Relaxed structures: I-42m NiSi3P4(100) on Immm Rb2PtS2(001)

2 cells of NiSi3P4(100) on 4 of Rb2PtS2(001), with [001] along [210]; the film is strained by −0.2% and −0.6% in the plane and +0.5% along its normal. The learned potential PET-MAD placed the film on the substrate, for up to three pairs of terminations. DFT then relaxed up to 6 Å on each side of the interface, with the rest of the substrate held and the rest of the film rigid, and the same atoms of each slab alone.

The interface (18 Ni, 72 P, 20 Pt, 40 Rb, 40 S and 54 Si atoms), relaxed in r2SCAN+rVV10:
244
Lattice="7.283 7.2623 0 -7.283 7.2623 0 0 0 64" pbc="T T F"
Rb -1.821 3.635 7.651
Rb 1.82 3.635 7.651
Rb -1.821 10.897 7.651
Rb 1.82 10.897 7.651
S -0.005 1.522 9.312
S -3.649 5.741 9.312
S -0.008 5.741 9.312
S 3.634 5.741 9.312
Pt -5.469 7.263 9.313
Pt -1.827 7.263 9.313
Pt 1.814 7.263 9.313
Pt 5.456 7.263 9.313
S -3.646 8.785 9.312
S -0.005 8.785 9.312
S 3.637 8.785 9.312
S -0.008 13.003 9.312
Rb -1.827 3.631 11.269
Rb 1.814 3.631 11.269
Rb -1.827 10.893 11.269
Rb 1.814 10.893 11.269
Rb -7.282 7.261 12.347
Rb -3.64 7.261 12.347
Rb 0.001 7.261 12.347
Rb 3.643 7.261 12.347
S -1.821 2.104 14.247
S 1.821 2.104 14.247
Pt -3.641 3.631 14.247
Pt 0 3.631 14.247
Pt 3.641 3.631 14.247
S -1.821 5.158 14.247
S 1.821 5.158 14.247
S -1.821 9.367 14.247
S 1.821 9.367 14.247
Pt 0 10.893 14.247
S -1.821 12.42 14.247
S 1.821 12.42 14.247
Rb 0 0 16.125
Rb -3.641 7.262 16.125
Rb 0 7.262 16.125
Rb 3.641 7.262 16.125
Rb -1.821 3.631 17.265
Rb 1.821 3.631 17.265
Rb -1.821 10.893 17.265
Rb 1.821 10.893 17.265
S 0 1.527 19.143
S -3.641 5.736 19.143
S 0 5.736 19.143
S 3.641 5.736 19.143
Pt -5.462 7.262 19.143
Pt -1.821 7.262 19.143
Pt 1.821 7.262 19.143
Pt 5.462 7.262 19.143
S -3.641 8.789 19.143
S 0 8.789 19.143
S 3.641 8.789 19.143
S 0 12.998 19.143
Rb -1.821 3.631 21.02
Rb 1.821 3.631 21.02
Rb -1.821 10.893 21.02
Rb 1.821 10.893 21.02
Rb 0 0 22.161
Rb -3.641 7.262 22.161
Rb 0 7.262 22.161
Rb 3.641 7.262 22.161
S -1.821 2.104 24.039
S 1.821 2.104 24.039
Pt -3.641 3.631 24.039
Pt 0 3.631 24.039
Pt 3.641 3.631 24.039
S -1.821 5.158 24.039
S 1.821 5.158 24.039
S -1.821 9.367 24.039
S 1.821 9.367 24.039
Pt 0 10.893 24.039
S -1.821 12.42 24.039
S 1.821 12.42 24.039
Rb -0.002 0.009 25.841
Rb -3.648 7.27 25.884
Rb -0.005 7.274 25.886
Rb 3.648 7.276 25.882
Rb -1.811 3.665 27.051
Rb 1.793 10.919 27.07
Rb 1.846 3.675 27.198
Rb -1.867 10.929 27.199
S 0.028 1.508 28.798
S -0.049 13.078 28.826
S -3.651 5.746 28.943
S 0.032 5.802 28.939
S 3.631 5.868 28.933
Pt -5.474 7.253 28.863
Pt -1.83 7.254 28.901
Pt 5.451 7.341 28.865
Pt 1.814 7.355 28.861
S -3.656 8.746 28.867
S -0.052 8.794 28.897
S 3.632 8.86 28.884
Rb -1.536 3.534 30.741
Rb 1.405 11.038 30.85
Rb 2.034 6.359 31.961
Rb -3.055 8.18 31.997
P 0.119 1.231 33.173
P -3.534 4.833 33.161
P 3.653 9.815 33.247
P 0.021 13.472 33.205
Si -1.376 5.424 34.14
Si -5.355 5.475 34.424
Si -1.741 1.968 34.475
Si 5.34 5.752 34.495
Si 1.656 9.352 34.514
Ni -0.559 9.206 34.764
Ni 3.118 5.476 34.867
Si 1.16 1.667 35.143
P -1.528 7.408 35.435
P 1.956 3.8 35.509
P 2.242 7.359 35.598
P -1.427 11.03 35.554
P -1.607 3.823 35.762
P -4.99 7.202 35.776
P 5.757 7.498 35.901
P 2.15 11.076 35.914
Si 3.923 3.92 36.751
Si 0.313 7.547 36.776
Ni -6.872 7.629 36.885
Ni -3.329 3.881 37.05
Si 0.262 3.966 37.005
Si -3.172 7.52 37.019
Si 3.903 7.476 37.109
Si 0.258 11.133 37.051
P 0.314 13.106 38.221
P 0.308 2.048 38.252
P -3.314 5.629 38.26
P 3.875 5.597 38.328
P 0.375 5.809 38.3
P 0.234 9.268 38.315
P -3.26 9.421 38.264
P 3.947 9.409 38.278
Si -1.513 2.08 39.575
Si -5.154 5.711 39.575
Si -1.517 5.718 39.579
Ni 2.13 5.712 39.565
Si -5.158 9.349 39.579
Ni -1.512 9.343 39.565
Si 2.13 9.339 39.577
Si -1.511 12.97 39.577
P 2.143 3.982 40.83
P 2.114 7.444 40.828
P -1.499 7.613 40.83
P -1.528 11.075 40.828
P -1.582 3.882 40.914
P -5.223 7.513 40.914
P 5.841 7.539 40.917
P 2.199 11.17 40.917
Ni -3.332 3.897 42.156
Si 0.309 3.893 42.168
Ni -6.974 7.528 42.156
Si -3.332 7.524 42.168
Si 0.308 7.527 42.166
Si 3.945 7.533 42.17
Si -3.333 11.158 42.166
Si 0.304 11.164 42.17
P 0.293 1.997 43.419
P -3.348 5.628 43.419
P 3.963 9.429 43.42
P 0.322 13.06 43.42
P 0.378 5.724 43.507
P 3.88 5.698 43.504
P 0.239 9.329 43.504
P -3.263 9.355 43.507
Ni 2.13 5.712 44.746
Ni -1.512 9.343 44.746
Si -1.513 2.08 44.756
Si -5.154 5.711 44.756
Si -1.517 5.718 44.76
Si -5.158 9.349 44.76
Si 2.13 9.339 44.758
Si -1.511 12.97 44.758
P 2.143 3.982 46.011
P 2.114 7.444 46.009
P -1.499 7.613 46.011
P -1.528 11.075 46.009
P -1.582 3.882 46.094
P -5.223 7.513 46.094
P 5.841 7.539 46.097
P 2.199 11.17 46.097
Ni -3.332 3.897 47.336
Si 0.309 3.893 47.349
Ni -6.974 7.528 47.336
Si -3.332 7.524 47.349
Si 0.308 7.527 47.346
Si -3.333 11.158 47.346
Si 3.945 7.533 47.35
Si 0.304 11.164 47.35
P 0.293 1.997 48.6
P -3.348 5.628 48.6
P 3.963 9.429 48.601
P 0.322 13.06 48.601
P 0.378 5.724 48.688
P 3.88 5.698 48.685
P 0.239 9.329 48.685
P -3.263 9.355 48.688
Si -1.513 2.08 49.937
Si -5.154 5.711 49.937
Si -1.517 5.718 49.941
Ni 2.13 5.712 49.927
Si -5.158 9.349 49.941
Ni -1.512 9.343 49.927
Si 2.13 9.339 49.939
Si -1.511 12.97 49.939
P 2.204 3.974 51.235
P 2.029 7.45 51.183
P 5.81 7.521 51.233
P -1.438 7.605 51.235
P -1.612 11.081 51.183
P 2.169 11.152 51.233
P -1.522 3.902 51.252
P -5.164 7.533 51.252
Ni -3.325 3.937 52.365
Si 3.887 7.492 52.447
Ni -6.966 7.568 52.365
Si 0.246 11.123 52.447
Si 0.354 3.919 52.556
Si -3.288 7.551 52.556
Si 0.345 7.514 52.761
Si -3.297 11.145 52.761
P 3.996 9.407 53.542
P 0.354 13.038 53.542
P 0.248 2.001 53.689
P -3.393 5.632 53.689
P 3.843 5.826 53.957
P 0.201 9.457 53.957
P 0.214 5.624 54.056
P -3.428 9.256 54.056
Ni 1.98 6.767 54.622
Ni -1.661 10.399 54.622
Si -1.585 1.927 55.026
Si -5.226 5.558 55.026
Si 2.272 9.025 54.957
Si -1.37 12.656 54.957
Si 1.85 2.112 55.298
Si -1.791 5.743 55.298
P 6.35 7.286 56.295
P 2.709 10.917 56.295
P -2.285 3.706 56.362
P -5.927 7.337 56.362

The strained slab of I-42m NiSi3P4(100) alone (18 Ni, 72 P and 54 Si atoms), relaxed in r2SCAN+rVV10:
144
Lattice="7.283 7.2623 0 -7.283 7.2623 0 0 0 38.4" pbc="T T F"
P 4.051 10.285 7.623
P 0.41 13.916 7.624
P 0.554 1.674 7.662
P -3.088 5.305 7.662
Si -1.34 2.375 8.829
Si -4.981 6.007 8.83
Si -1.187 5.819 9.01
Si -4.828 9.45 9.01
Ni -2.607 9.658 9.35
Ni 1.034 6.027 9.354
Si 3.019 9.826 9.602
Si -0.622 13.457 9.602
P 2.204 7.7 9.979
P -1.437 11.33 9.981
P 1.918 4.154 10.1
P -1.724 7.786 10.099
P 5.577 7.936 10.261
P 1.935 11.567 10.261
P -1.581 4.026 10.364
P -5.223 7.658 10.364
Si 0.243 7.479 11.202
Si -3.398 11.112 11.203
Ni 0.15 0.203 11.38
Ni -3.491 3.833 11.38
Si 3.799 7.499 11.548
Si 0.158 11.13 11.549
Si 0.258 3.959 11.587
Si -3.384 7.59 11.587
P 0.219 1.97 12.719
P -3.422 5.601 12.719
P 3.804 5.604 12.769
P 0.29 5.823 12.828
P 0.163 9.233 12.768
P 3.853 9.426 12.759
P -3.352 9.454 12.828
P 0.212 13.058 12.759
Si -1.597 2.091 14.068
Si 2.041 2.097 14.072
Si -5.238 5.722 14.068
Si -1.601 5.728 14.072
Ni 2.046 5.723 14.058
Si 5.687 5.719 14.07
Ni -1.596 9.354 14.058
Si 2.046 9.35 14.07
P 2.059 3.993 15.322
P 2.03 7.455 15.321
P -1.583 7.624 15.322
P -1.612 11.086 15.321
P -1.666 3.893 15.406
P -5.307 7.524 15.406
P 5.757 7.55 15.409
P 2.115 11.181 15.409
Ni 0.225 0.276 16.648
Ni -3.416 3.907 16.648
Si 0.225 3.903 16.66
Si 3.866 3.906 16.658
Si -3.416 7.534 16.66
Si 0.224 7.537 16.658
Si 3.861 7.544 16.662
Si 0.22 11.175 16.662
P 0.209 2.008 17.911
P -3.432 5.639 17.911
P 3.879 9.439 17.913
P 0.238 13.07 17.913
P 0.294 5.734 18
P 3.796 5.708 17.997
P 0.155 9.34 17.997
P -3.347 9.366 18
Si -1.597 2.091 19.249
Si -5.238 5.722 19.249
Ni 2.046 5.723 19.238
Ni -1.596 9.354 19.238
Si 2.041 2.097 19.253
Si -1.601 5.728 19.253
Si 5.687 5.719 19.251
Si 2.046 9.35 19.251
P 2.059 3.993 20.503
P 2.03 7.455 20.502
P -1.583 7.624 20.503
P -1.612 11.086 20.502
P -1.666 3.893 20.587
P -5.307 7.524 20.587
P 5.757 7.55 20.59
P 2.115 11.181 20.59
Ni 0.225 0.276 21.829
Ni -3.416 3.907 21.829
Si 0.225 3.903 21.841
Si 3.866 3.906 21.839
Si -3.416 7.534 21.841
Si 0.224 7.537 21.839
Si 3.861 7.544 21.843
Si 0.22 11.175 21.843
P 0.209 2.008 23.092
P -3.432 5.639 23.092
P 3.879 9.439 23.093
P 0.238 13.07 23.093
P 0.294 5.734 23.18
P 3.796 5.708 23.177
P 0.155 9.34 23.177
P -3.347 9.366 23.18
Si -1.597 2.091 24.429
Si 2.041 2.097 24.433
Si -5.238 5.722 24.429
Si -1.601 5.728 24.433
Ni 2.046 5.723 24.419
Si 5.687 5.719 24.431
Ni -1.596 9.354 24.419
Si 2.046 9.35 24.431
P -1.606 3.913 25.744
P 2.12 3.985 25.728
P -5.248 7.544 25.744
P 1.945 7.46 25.676
P 5.726 7.532 25.725
P -1.522 7.616 25.728
P -1.696 11.092 25.676
P 2.085 11.163 25.725
Ni 0.233 0.316 26.858
Ni -3.409 3.947 26.858
Si 3.803 7.503 26.939
Si 0.162 11.134 26.939
Si 0.27 3.93 27.048
Si -3.372 7.561 27.048
Si 3.902 3.894 27.253
Si 0.261 7.525 27.253
P 3.912 9.418 28.034
P 0.27 13.049 28.034
P 0.164 2.011 28.181
P -3.477 5.643 28.181
P 3.759 5.836 28.449
P 0.117 9.467 28.449
P 0.13 5.635 28.548
P -3.512 9.266 28.548
Ni 1.896 6.778 29.114
Ni -1.745 10.409 29.114
Si 2.188 9.036 29.45
Si -1.454 12.667 29.45
Si -1.669 1.938 29.518
Si -5.31 5.569 29.518
Si 1.766 2.123 29.791
Si -1.875 5.754 29.791
P 6.266 7.297 30.788
P 2.625 10.928 30.788
P -2.369 3.717 30.854
P -6.011 7.348 30.854

The interface (18 Ni, 72 P, 20 Pt, 40 Rb, 40 S and 54 Si atoms), relaxed in r2SCAN+rVV10:
244
Lattice="7.283 7.2623 0 -7.283 7.2623 0 0 0 64" pbc="T T F"
Rb -1.821 3.635 7.773
Rb 1.82 3.635 7.773
Rb -1.821 10.897 7.773
Rb 1.82 10.897 7.773
S -0.005 1.522 9.434
S -3.649 5.741 9.434
S -0.008 5.741 9.434
S 3.634 5.741 9.434
Pt -5.469 7.263 9.436
Pt -1.827 7.263 9.436
Pt 1.814 7.263 9.436
Pt 5.456 7.263 9.436
S -3.646 8.785 9.434
S -0.005 8.785 9.434
S 3.637 8.785 9.434
S -0.008 13.003 9.434
Rb -1.827 3.631 11.391
Rb 1.814 3.631 11.391
Rb -1.827 10.893 11.391
Rb 1.814 10.893 11.391
Rb -7.282 7.261 12.47
Rb -3.64 7.261 12.47
Rb 0.001 7.261 12.47
Rb 3.643 7.261 12.47
S -1.821 2.104 14.369
S 1.821 2.104 14.369
Pt -3.641 3.631 14.369
Pt 0 3.631 14.369
Pt 3.641 3.631 14.369
S -1.821 5.158 14.369
S 1.821 5.158 14.369
S -1.821 9.367 14.369
S 1.821 9.367 14.369
Pt 0 10.893 14.369
S -1.821 12.42 14.369
S 1.821 12.42 14.369
Rb 0 0 16.247
Rb -3.641 7.262 16.247
Rb 0 7.262 16.247
Rb 3.641 7.262 16.247
Rb -1.821 3.631 17.388
Rb 1.821 3.631 17.388
Rb -1.821 10.893 17.388
Rb 1.821 10.893 17.388
S 0 1.527 19.265
S -3.641 5.736 19.265
S 0 5.736 19.265
S 3.641 5.736 19.265
Pt -5.462 7.262 19.265
Pt -1.821 7.262 19.265
Pt 1.821 7.262 19.265
Pt 5.462 7.262 19.265
S -3.641 8.789 19.265
S 0 8.789 19.265
S 3.641 8.789 19.265
S 0 12.998 19.265
Rb -1.821 3.631 21.143
Rb 1.821 3.631 21.143
Rb -1.821 10.893 21.143
Rb 1.821 10.893 21.143
Rb 0 0 22.284
Rb -3.641 7.262 22.284
Rb 0 7.262 22.284
Rb 3.641 7.262 22.284
S -1.821 2.104 24.161
S 1.821 2.104 24.161
Pt -3.641 3.631 24.161
Pt 0 3.631 24.161
Pt 3.641 3.631 24.161
S -1.821 5.158 24.161
S 1.821 5.158 24.161
S -1.821 9.367 24.161
S 1.821 9.367 24.161
Pt 0 10.893 24.161
S -1.821 12.42 24.161
S 1.821 12.42 24.161
Rb 0.006 0.009 26.041
Rb -3.635 7.246 26.032
Rb 0.007 7.247 26.011
Rb 3.647 7.279 26.043
Rb -1.807 3.621 27.243
Rb 1.832 3.634 27.195
Rb -1.795 10.896 27.156
Rb 1.863 10.9 27.22
S 0.015 5.757 29.048
S 3.675 5.759 29.039
Pt 1.852 7.247 29.043
Pt -1.788 7.269 29.035
S 0.056 8.75 28.972
S -3.619 8.761 29.014
S 0.031 13.028 29.041
S 0.016 1.505 29.083
S -3.606 5.763 29.088
Pt -5.436 7.266 29.06
Pt 5.484 7.263 29.071
S 3.66 8.767 29.111
Rb -1.697 10.768 30.757
Rb 1.814 3.65 30.955
Rb 1.816 11.107 31.175
Rb -1.806 3.651 31.287
P 0.335 8.488 33.128
P 3.995 4.851 33.258
P 0.208 6.167 33.286
P -3.433 9.797 33.442
Si -1.171 12.604 34.141
Si 2.405 9.012 34.154
Si -3.838 5.375 34.433
Si 2.149 5.6 34.417
Si -1.439 9.2 34.435
Si -0.227 1.756 34.465
Ni -1.567 5.511 34.504
Ni -5.248 9.156 34.531
P -1.296 3.589 35.506
P -4.918 7.219 35.497
P 5.953 7.245 35.52
P 2.303 10.908 35.547
P 2.171 3.677 35.66
P -1.45 7.277 35.661
P 2.486 7.381 35.744
P -1.151 10.996 35.768
Si -6.781 7.212 36.839
Si -3.15 3.574 36.858
Si 0.532 7.278 36.905
Ni 4.279 7.277 36.923
Si -3.117 10.915 36.905
Si 0.397 3.66 36.987
Si -3.232 7.295 36.983
Ni 0.637 10.913 36.95
P 0.567 1.797 38.245
P -3.075 5.432 38.247
P 4.167 5.537 38.173
P 4.158 9 38.201
P 0.526 9.16 38.179
P 0.514 12.648 38.204
P 0.426 5.477 38.297
P -3.217 9.109 38.292
Si -1.318 1.824 39.528
Ni -1.313 5.45 39.514
Si 2.329 5.446 39.526
Si -4.959 5.455 39.528
Ni -4.954 9.081 39.514
Si -1.312 9.077 39.526
Si 2.328 9.08 39.524
Si -1.313 12.711 39.524
P 2.313 3.551 40.777
P -1.3 3.72 40.778
P -1.328 7.182 40.777
P -4.941 7.351 40.778
P 2.398 7.277 40.865
P 5.9 7.251 40.862
P -1.243 10.908 40.865
P 2.259 10.882 40.862
Si -3.133 3.63 42.116
Si 0.507 3.633 42.114
Si -6.775 7.261 42.116
Si -3.134 7.264 42.114
Si 0.503 7.271 42.118
Ni 4.15 7.266 42.104
Si -3.138 10.902 42.118
Ni 0.508 10.897 42.104
P 4.163 5.535 43.369
P 4.134 8.997 43.367
P 0.521 9.166 43.369
P 0.492 12.628 43.367
P 0.577 1.83 43.456
P 0.438 5.435 43.453
P -3.064 5.461 43.456
P -3.203 9.066 43.453
Si -1.318 1.824 44.709
Ni -1.313 5.45 44.695
Si 2.329 5.446 44.707
Si -4.959 5.455 44.709
Ni -4.954 9.081 44.695
Si -1.312 9.077 44.707
Si 2.328 9.08 44.705
Si -1.313 12.711 44.705
P 2.313 3.551 45.958
P -1.3 3.72 45.959
P -1.328 7.182 45.958
P 2.398 7.277 46.046
P 5.9 7.251 46.043
P -4.941 7.351 45.959
P -1.243 10.908 46.046
P 2.259 10.882 46.043
Si -3.133 3.63 47.297
Si 0.507 3.633 47.295
Si -6.775 7.261 47.297
Si -3.134 7.264 47.295
Si 0.503 7.271 47.299
Ni 4.15 7.266 47.285
Si -3.138 10.902 47.299
Ni 0.508 10.897 47.285
P 4.163 5.535 48.55
P 4.134 8.997 48.548
P 0.521 9.166 48.55
P 0.492 12.628 48.548
P 0.577 1.83 48.636
P 0.438 5.435 48.633
P -3.064 5.461 48.636
P -3.203 9.066 48.633
Si -1.318 1.824 49.889
Ni -1.313 5.45 49.876
Si 2.329 5.446 49.888
Si -4.959 5.455 49.889
Ni -4.954 9.081 49.876
Si -1.312 9.077 49.888
Si 2.328 9.08 49.886
Si -1.313 12.711 49.886
P -1.233 3.71 51.138
P -4.874 7.341 51.138
P 2.271 3.537 51.152
P -1.371 7.168 51.152
P 2.237 7.278 51.18
P 6.004 7.262 51.203
P -1.405 10.909 51.18
P 2.363 10.893 51.203
Ni 4.104 7.431 52.148
Ni 0.463 11.063 52.148
Si -3.008 3.564 52.503
Si -6.649 7.195 52.503
Si 0.519 3.551 52.599
Si -3.123 7.182 52.599
Si 0.387 7.295 52.558
Si -3.254 10.926 52.558
P 4.121 5.745 53.447
P 0.479 9.376 53.447
P 4.149 8.94 53.721
P 0.508 12.571 53.721
P 0.492 1.697 53.921
P -3.149 5.328 53.921
P 0.497 5.422 53.903
P -3.145 9.053 53.903
Ni 2.348 2.576 54.719
Ni -1.293 6.207 54.719
Si 2.254 9.499 54.847
Si -1.388 13.13 54.847
Si 2.496 5.695 55.049
Si -1.146 9.326 55.049
Si 5.883 8.424 55.277
Si 2.242 12.055 55.277
P 3.214 3.897 56.215
P -0.427 7.529 56.215
P 1.845 7.671 56.227
P -1.797 11.302 56.227

The strained slab of I-42m NiSi3P4(100) alone (18 Ni, 72 P and 54 Si atoms), relaxed in r2SCAN+rVV10:
144
Lattice="7.283 7.2623 0 -7.283 7.2623 0 0 0 38.4" pbc="T T F"
P 0.488 6.563 7.587
P 4.215 4.928 7.698
P 0.429 8.857 7.731
P -3.446 9.981 7.907
Si -5.574 5.598 8.475
Si 2.211 5.793 8.858
Si -1.512 9.266 8.912
Si -1.01 12.697 8.926
Si -0.232 1.842 9.011
Ni -5.249 9.274 9.016
Ni -0.518 5.577 9.218
Si 1.503 9.283 9.67
P -5.117 7.354 10.04
P 2.433 11.21 10.014
P -1.224 3.696 10.098
P 2.243 3.799 10.119
P -1.466 7.256 10.087
P 5.893 7.352 10.138
P 2.456 7.409 10.423
P -1.148 10.967 10.366
Si -3.107 3.729 11.427
Si 0.447 7.157 11.441
Si -3.279 7.282 11.401
Ni 0.738 10.711 11.39
Si 0.489 3.64 11.509
Si -6.863 7.262 11.474
Si -3.122 10.959 11.46
Ni 4.253 7.351 11.554
P 4.168 5.572 12.735
P 0.521 9.052 12.75
P 4.149 9.115 12.742
P 0.52 12.55 12.697
P 0.572 1.812 12.836
P -3.062 5.524 12.807
P -3.235 9.092 12.781
P 0.423 5.411 12.867
Si -1.318 1.827 14.075
Si 2.328 5.448 14.073
Si -4.96 5.458 14.075
Ni -1.313 5.453 14.061
Ni -4.955 9.084 14.061
Si -1.313 9.079 14.073
Si 2.327 9.082 14.071
Si -1.314 12.714 14.071
P 2.312 3.553 15.324
P -1.3 3.722 15.325
P -1.329 7.184 15.324
P -4.942 7.353 15.325
P 2.397 7.279 15.412
P 5.899 7.253 15.409
P -1.244 10.911 15.412
P 2.258 10.885 15.409
Si -3.134 3.633 16.663
Si 0.507 3.636 16.661
Si -6.775 7.264 16.663
Si -3.135 7.267 16.661
Si 0.502 7.273 16.665
Ni 4.149 7.268 16.651
Si -3.139 10.905 16.665
Ni 0.507 10.899 16.651
P 4.162 5.538 17.916
P 4.133 9 17.914
P 0.52 9.169 17.916
P 0.491 12.631 17.914
P 0.577 1.833 18.003
P 0.437 5.438 18
P -3.065 5.464 18.003
P -3.204 9.069 18
Ni -1.313 5.453 19.242
Ni -4.955 9.084 19.242
Si -1.318 1.827 19.256
Si 2.328 5.448 19.254
Si -4.96 5.458 19.256
Si -1.313 9.079 19.254
Si 2.327 9.082 19.252
Si -1.314 12.714 19.252
P 2.312 3.553 20.505
P -1.3 3.722 20.506
P -1.329 7.184 20.505
P -4.942 7.353 20.506
P 2.397 7.279 20.593
P 5.899 7.253 20.59
P -1.244 10.911 20.593
P 2.258 10.885 20.59
Si -3.134 3.633 21.844
Si 0.507 3.636 21.842
Si -6.775 7.264 21.844
Si -3.135 7.267 21.842
Si 0.502 7.273 21.846
Ni 4.149 7.268 21.832
Si -3.139 10.905 21.846
Ni 0.507 10.899 21.832
P 4.162 5.538 23.096
P 4.133 9 23.095
P 0.52 9.169 23.096
P 0.491 12.631 23.095
P 0.577 1.833 23.183
P 0.437 5.438 23.18
P -3.065 5.464 23.183
P -3.204 9.069 23.18
Si -1.318 1.827 24.436
Si 2.328 5.448 24.434
Si -4.96 5.458 24.436
Ni -1.313 5.453 24.422
Ni -4.955 9.084 24.422
Si -1.313 9.079 24.434
Si 2.327 9.082 24.433
Si -1.314 12.714 24.433
P 2.27 3.54 25.699
P -1.233 3.712 25.685
P -1.372 7.171 25.699
P -4.875 7.343 25.685
P 2.236 7.28 25.727
P -1.406 10.911 25.727
P 6.003 7.265 25.75
P 2.362 10.896 25.75
Ni 4.104 7.434 26.695
Ni 0.462 11.065 26.695
Si -3.009 3.566 27.05
Si -6.65 7.198 27.05
Si 0.518 3.553 27.146
Si -3.123 7.184 27.146
Si 0.386 7.297 27.105
Si -3.255 10.928 27.105
P 4.12 5.748 27.994
P 0.478 9.379 27.994
P 4.149 8.942 28.268
P 0.507 12.573 28.268
P 0.496 5.425 28.45
P -3.146 9.056 28.45
P 0.492 1.7 28.468
P -3.15 5.331 28.468
Ni 2.347 2.578 29.266
Ni -1.294 6.209 29.266
Si 2.253 9.501 29.394
Si -1.389 13.132 29.394
Si 2.495 5.698 29.596
Si -1.146 9.329 29.596
Si 5.882 8.426 29.824
Si 2.241 12.057 29.824
P 3.214 3.9 30.762
P -0.428 7.531 30.762
P 1.844 7.673 30.774
P -1.798 11.304 30.774
